Relaxed structures from a DFT study of Al(dmap)(CH3) adsorbed on Ni(111)

They can include metastable forms and reference structures, such as a clean host or a free molecule. Learned potentials proposed many of the starting structures, and made any amorphous part.

A slab (AlC6H15NNi64O, net moment 38.9 μB), relaxed in rev-vdW-DF2 with the first 32 atoms held:
88
Lattice="9.8909 0 0 -4.9455 8.5658 0 0 0 25" pbc="T T F"
Ni 0 0 6
Ni 2.473 0 6
Ni 4.946 0 6
Ni 7.418 0 6
Ni -1.236 2.141 6
Ni 1.236 2.141 6
Ni 3.709 2.141 6
Ni 6.182 2.141 6
Ni -2.473 4.283 6
Ni 0 4.283 6
Ni 2.473 4.283 6
Ni 4.946 4.283 6
Ni -3.709 6.424 6
Ni -1.236 6.424 6
Ni 1.236 6.424 6
Ni 3.709 6.424 6
Ni 0 1.428 8.019
Ni 2.473 1.428 8.019
Ni 4.946 1.428 8.019
Ni 7.418 1.428 8.019
Ni -1.236 3.569 8.019
Ni 1.236 3.569 8.019
Ni 3.709 3.569 8.019
Ni 6.182 3.569 8.019
Ni -2.473 5.71 8.019
Ni 0 5.71 8.019
Ni 2.473 5.71 8.019
Ni 4.946 5.71 8.019
Ni -3.709 7.852 8.019
Ni -1.236 7.852 8.019
Ni 1.236 7.852 8.019
Ni 3.709 7.852 8.019
Ni 3.713 0.708 10.018
Ni 6.189 0.712 10.031
Ni 8.665 0.713 10.025
Ni 7.431 2.845 10.01
Ni 4.953 2.856 10.025
Ni -1.22 4.983 10.034
Ni 3.711 4.989 10.029
Ni 6.18 5.001 10.009
Ni -2.48 7.137 10.008
Ni 0.009 7.134 10.012
Ni 2.483 7.131 10.03
Ni 4.956 7.135 10.033
Ni 1.239 0.736 10.066
Ni 2.46 2.842 10.064
Ni 0.024 2.86 10.113
Ni 1.228 4.986 10.052
Ni 3.737 2.134 12
Ni 6.185 2.131 12.031
Ni 8.63 2.122 12.014
Ni 2.497 4.289 12.011
Ni 4.949 4.279 12.034
Ni 7.377 4.254 11.976
Ni 1.25 6.444 12.013
Ni 3.723 6.42 12.034
Ni -1.239 6.462 11.986
Ni -2.462 8.547 12.001
Ni 4.942 8.544 12.016
Ni 0.013 8.56 12.018
Ni 2.478 8.558 12.031
Ni -3.689 6.406 12.055
Ni 0.012 4.298 12.168
Ni 1.248 2.119 12.296
Al -1.891 5.313 13.981
O -0.307 4.457 14.179
H 2.476 3.84 14.339
H 2.284 0.144 14.383
H 3.425 1.524 14.46
N 1.365 2.058 14.456
H -0.039 0.504 14.688
H 1.732 6.139 14.72
C 2.464 1.135 14.83
H -0.738 2.143 14.761
C 1.727 3.393 15.023
C 0.119 1.528 15.058
C 0.595 4.382 15.278
C 1.192 5.75 15.6
H 6.151 6.136 15.565
C -2.713 5.769 15.716
H 2.511 1.032 15.934
H 0.4 6.464 15.864
H 2.229 3.236 15.999
H 0.006 4.032 16.149
H 0.205 1.502 16.163
H -2.146 6.551 16.247
H -2.761 4.884 16.372
H 1.896 5.686 16.444

A slab (AlC6H15NNi64O, net moment 38.9 μB), relaxed in rev-vdW-DF2 with the first 32 atoms held:
88
Lattice="9.8909 0 0 -4.9455 8.5658 0 0 0 25" pbc="T T F"
Ni 0 0 6
Ni 2.473 0 6
Ni 4.946 0 6
Ni 7.418 0 6
Ni -1.236 2.141 6
Ni 1.236 2.141 6
Ni 3.709 2.141 6
Ni 6.182 2.141 6
Ni -2.473 4.283 6
Ni 0 4.283 6
Ni 2.473 4.283 6
Ni 4.946 4.283 6
Ni -3.709 6.424 6
Ni -1.236 6.424 6
Ni 1.236 6.424 6
Ni 3.709 6.424 6
Ni 0 1.428 8.019
Ni 2.473 1.428 8.019
Ni 4.946 1.428 8.019
Ni 7.418 1.428 8.019
Ni -1.236 3.569 8.019
Ni 1.236 3.569 8.019
Ni 3.709 3.569 8.019
Ni 6.182 3.569 8.019
Ni -2.473 5.71 8.019
Ni 0 5.71 8.019
Ni 2.473 5.71 8.019
Ni 4.946 5.71 8.019
Ni -3.709 7.852 8.019
Ni -1.236 7.852 8.019
Ni 1.236 7.852 8.019
Ni 3.709 7.852 8.019
Ni 3.714 0.713 10.033
Ni 6.189 0.713 10.038
Ni 8.658 0.711 10.019
Ni 4.951 2.852 10.034
Ni 7.423 2.852 10.02
Ni -1.232 4.991 10.019
Ni 1.241 4.995 10.027
Ni 3.714 4.992 10.027
Ni 6.186 4.993 10.026
Ni -2.471 7.139 10.027
Ni 0.006 7.137 10.032
Ni 2.479 7.141 10.039
Ni 4.951 7.133 10.017
Ni 1.244 0.726 10.055
Ni 0.015 2.841 10.059
Ni 2.465 2.845 10.064
Ni 3.734 2.138 12.028
Ni 6.188 2.143 12.043
Ni 8.632 2.127 12.038
Ni 0 4.296 12.003
Ni 2.484 4.301 12.018
Ni 4.951 4.284 12.033
Ni 7.419 4.277 12.008
Ni -3.705 6.422 12.021
Ni -1.231 6.422 12.022
Ni 1.241 6.427 12.034
Ni 3.716 6.418 12.026
Ni -2.457 8.547 12.026
Ni 0.011 8.561 12.037
Ni 4.933 8.55 12.001
Ni 7.425 0.003 12.056
Ni 1.258 2.149 12.198
Al -0.512 1.3 14.177
O 1.176 1.996 14.239
H -0.77 4.506 14.41
H 1.323 4.028 14.636
H 7.449 3.965 14.661
H 4.707 7.377 14.747
H 3.56 3.025 14.883
C 1.429 3.058 15.164
C -1.467 4.093 15.153
C 4.214 8.215 15.267
H 3.154 7.934 15.388
N -0.988 2.782 15.65
C 2.841 2.954 15.713
H -1.566 4.803 15.995
H 6.958 2.131 16.145
H 2.987 1.987 16.22
C 0.367 2.936 16.261
H 4.676 8.302 16.267
H 3.049 3.773 16.42
C 7.925 2.287 16.645
H 0.57 2.028 16.852
H 0.379 3.809 16.94
H 8.265 1.336 17.067
H 7.795 3.026 17.454

A slab (AlC6H15NNi64O, net moment 38.8 μB), relaxed in rev-vdW-DF2 with the first 32 atoms held:
88
Lattice="9.8909 0 0 -4.9455 8.5658 0 0 0 25" pbc="T T F"
Ni 0 0 6
Ni 2.473 0 6
Ni 4.946 0 6
Ni 7.418 0 6
Ni -1.236 2.141 6
Ni 1.236 2.141 6
Ni 3.709 2.141 6
Ni 6.182 2.141 6
Ni -2.473 4.283 6
Ni 0 4.283 6
Ni 2.473 4.283 6
Ni 4.946 4.283 6
Ni -3.709 6.424 6
Ni -1.236 6.424 6
Ni 1.236 6.424 6
Ni 3.709 6.424 6
Ni 0 1.428 8.019
Ni 2.473 1.428 8.019
Ni 4.946 1.428 8.019
Ni 7.418 1.428 8.019
Ni -1.236 3.569 8.019
Ni 1.236 3.569 8.019
Ni 3.709 3.569 8.019
Ni 6.182 3.569 8.019
Ni -2.473 5.71 8.019
Ni 0 5.71 8.019
Ni 2.473 5.71 8.019
Ni 4.946 5.71 8.019
Ni -3.709 7.852 8.019
Ni -1.236 7.852 8.019
Ni 1.236 7.852 8.019
Ni 3.709 7.852 8.019
Ni 1.24 0.713 10.03
Ni 3.715 0.712 10.023
Ni 6.19 0.707 10.03
Ni 8.659 0.711 10.032
Ni 0.006 2.855 10.035
Ni 2.478 2.856 10.02
Ni 4.95 2.856 10.022
Ni 7.423 2.852 10.031
Ni -1.227 4.992 10.036
Ni 1.241 4.993 10.019
Ni 6.187 4.995 10.029
Ni -2.471 7.136 10.025
Ni 0.004 7.139 10.014
Ni 3.712 5.01 10.065
Ni 2.495 7.129 10.061
Ni 4.936 7.128 10.065
Ni 0.011 0.015 12.02
Ni 2.482 0.002 12.019
Ni 7.417 0.012 12.03
Ni -1.23 2.145 12.034
Ni 1.244 2.138 12.03
Ni 3.713 2.141 12.006
Ni 6.188 2.138 12.029
Ni -2.459 4.275 12.03
Ni 2.456 4.27 12.041
Ni 4.961 4.264 12.018
Ni -3.684 6.417 12.019
Ni -1.23 6.426 12.016
Ni 1.223 6.415 11.998
Ni 0.005 8.563 12.021
Ni 0.014 4.279 12.055
Ni 3.734 6.423 12.234
Al 2.048 5.357 14.178
H 3.575 2.455 14.298
H -3.588 6.327 14.28
O 3.496 6.473 14.31
H 4.955 4.241 14.565
H -0.132 6.62 14.688
H -4.194 7.864 14.963
C 5.789 6.784 15.149
H 2.092 2.251 15.267
C 3.122 2.634 15.287
C 0.463 5.89 15.261
C 4.421 6.166 15.358
C 4.489 4.645 15.484
H -0.198 5.031 15.468
N 3.109 4.087 15.571
H -3.461 6.625 16.032
H 3.705 2.096 16.056
H 0.739 6.364 16.219
H 3.994 6.597 16.288
H 5.09 4.32 16.355
C 2.566 4.276 16.938
H 1.538 3.897 16.975
H 2.555 5.337 17.207
H 3.187 3.722 17.664

A slab (AlC6H15NNi64O, net moment 38.9 μB), relaxed in rev-vdW-DF2 with the first 32 atoms held:
88
Lattice="9.8909 0 0 -4.9455 8.5658 0 0 0 25" pbc="T T F"
Ni 0 0 6
Ni 2.473 0 6
Ni 4.946 0 6
Ni 7.418 0 6
Ni -1.236 2.141 6
Ni 1.236 2.141 6
Ni 3.709 2.141 6
Ni 6.182 2.141 6
Ni -2.473 4.283 6
Ni 0 4.283 6
Ni 2.473 4.283 6
Ni 4.946 4.283 6
Ni -3.709 6.424 6
Ni -1.236 6.424 6
Ni 1.236 6.424 6
Ni 3.709 6.424 6
Ni 0 1.428 8.019
Ni 2.473 1.428 8.019
Ni 4.946 1.428 8.019
Ni 7.418 1.428 8.019
Ni -1.236 3.569 8.019
Ni 1.236 3.569 8.019
Ni 3.709 3.569 8.019
Ni 6.182 3.569 8.019
Ni -2.473 5.71 8.019
Ni 0 5.71 8.019
Ni 2.473 5.71 8.019
Ni 4.946 5.71 8.019
Ni -3.709 7.852 8.019
Ni -1.236 7.852 8.019
Ni 1.236 7.852 8.019
Ni 3.709 7.852 8.019
Ni 1.238 0.709 10.024
Ni 3.71 0.71 10.03
Ni 6.187 0.713 10.03
Ni 8.664 0.708 10.02
Ni 2.471 2.851 10.022
Ni 4.947 2.855 10.029
Ni 7.424 2.856 10.025
Ni 3.709 4.996 10.025
Ni 6.189 4.999 10.031
Ni -2.469 7.136 10.035
Ni 0.003 7.136 10.029
Ni 2.478 7.133 10.026
Ni 4.95 7.141 10.038
Ni 0.006 2.867 10.053
Ni -1.223 4.989 10.062
Ni 1.224 4.987 10.056
Ni 0.01 0.004 12.047
Ni 2.474 0.004 12.043
Ni 4.949 0.006 12.032
Ni 1.251 2.119 12.045
Ni 3.714 2.137 12.014
Ni 6.183 2.139 12.026
Ni 8.649 2.125 12.005
Ni 2.491 4.279 12.003
Ni 4.948 4.285 12.023
Ni 7.399 4.28 12.026
Ni -3.708 6.426 12.037
Ni -1.24 6.447 12.024
Ni 1.25 6.443 12.015
Ni 3.713 6.426 12.032
Ni 2.476 8.564 12.023
Ni -0.001 4.305 12.19
Al 0.185 2.384 14.182
O -0.133 4.181 14.228
H 3.011 3.91 14.411
H 1.486 5.415 14.635
H 3.467 2.214 14.673
H 7.836 1.261 14.758
H -0.575 6.746 14.859
C 3.044 3.105 15.16
C 0.61 4.976 15.157
C 8.806 1.316 15.279
H 9.149 0.277 15.421
N 1.684 2.799 15.659
C -0.252 6.106 15.695
H 3.695 3.414 15.998
H 2.194 0.816 16.171
H -1.148 5.705 16.193
H 8.623 1.768 16.27
C 1.077 4.024 16.262
H 0.317 6.728 16.404
C 1.8 1.717 16.663
H 0.201 3.706 16.849
H 1.801 4.51 16.942
H 0.817 1.49 17.088
H 2.492 2.016 17.469

A slab (AlC6H15NNi64O, net moment 38.9 μB), relaxed in rev-vdW-DF2 with the first 32 atoms held:
88
Lattice="9.8909 0 0 -4.9455 8.5658 0 0 0 25" pbc="T T F"
Ni 0 0 6
Ni 2.473 0 6
Ni 4.946 0 6
Ni 7.418 0 6
Ni -1.236 2.141 6
Ni 1.236 2.141 6
Ni 3.709 2.141 6
Ni 6.182 2.141 6
Ni -2.473 4.283 6
Ni 0 4.283 6
Ni 2.473 4.283 6
Ni 4.946 4.283 6
Ni -3.709 6.424 6
Ni -1.236 6.424 6
Ni 1.236 6.424 6
Ni 3.709 6.424 6
Ni 0 1.428 8.019
Ni 2.473 1.428 8.019
Ni 4.946 1.428 8.019
Ni 7.418 1.428 8.019
Ni -1.236 3.569 8.019
Ni 1.236 3.569 8.019
Ni 3.709 3.569 8.019
Ni 6.182 3.569 8.019
Ni -2.473 5.71 8.019
Ni 0 5.71 8.019
Ni 2.473 5.71 8.019
Ni 4.946 5.71 8.019
Ni -3.709 7.852 8.019
Ni -1.236 7.852 8.019
Ni 1.236 7.852 8.019
Ni 3.709 7.852 8.019
Ni 1.243 0.716 10.024
Ni 3.717 0.718 10.024
Ni 8.659 0.713 10.026
Ni 0.004 2.854 10.031
Ni 2.479 2.856 10.023
Ni -1.231 4.99 10.034
Ni 1.245 4.992 10.037
Ni 3.708 4.992 10.015
Ni 6.189 4.992 10.023
Ni -2.464 7.136 10.029
Ni 0.007 7.14 10.03
Ni 2.474 7.138 10.026
Ni 4.952 7.134 10.026
Ni 6.187 0.729 10.06
Ni 4.964 2.843 10.055
Ni 7.408 2.845 10.069
Ni -1.209 2.138 12.021
Ni 1.246 2.142 12.03
Ni 3.695 2.146 12.044
Ni -2.462 4.299 12.028
Ni 0.009 4.282 12.036
Ni 2.482 4.273 12.047
Ni 4.946 4.3 11.998
Ni -3.702 6.426 12.024
Ni -1.229 6.423 12.034
Ni 1.242 6.418 12.029
Ni 3.717 6.423 12.014
Ni 2.49 8.55 12.017
Ni -4.93 8.561 12.018
Ni -2.467 8.564 12.01
Ni -0.008 8.554 12.015
Ni 6.199 2.128 12.234
Al 4.431 3.063 14.174
H 2.673 0.295 14.317
O 6.122 2.366 14.31
H 2.444 8.428 14.28
H -0.037 8.555 14.577
H 4.405 5.589 14.667
H 8.423 1.149 14.967
C 7.531 0.533 15.152
C 4.091 4.707 15.247
C 2.605 0.786 15.301
H 1.761 1.49 15.276
C 6.316 1.413 15.361
C 5.03 0.599 15.493
H 3.016 4.835 15.463
N 3.86 1.521 15.577
H 2.765 8.462 16.034
H 2.428 0.02 16.077
H 4.647 4.72 16.201
H 6.479 2.002 16.288
H 0.102 8.487 16.367
C 3.759 2.095 16.94
H 2.92 2.799 16.976
H 4.676 2.634 17.203
H 3.59 1.286 17.672
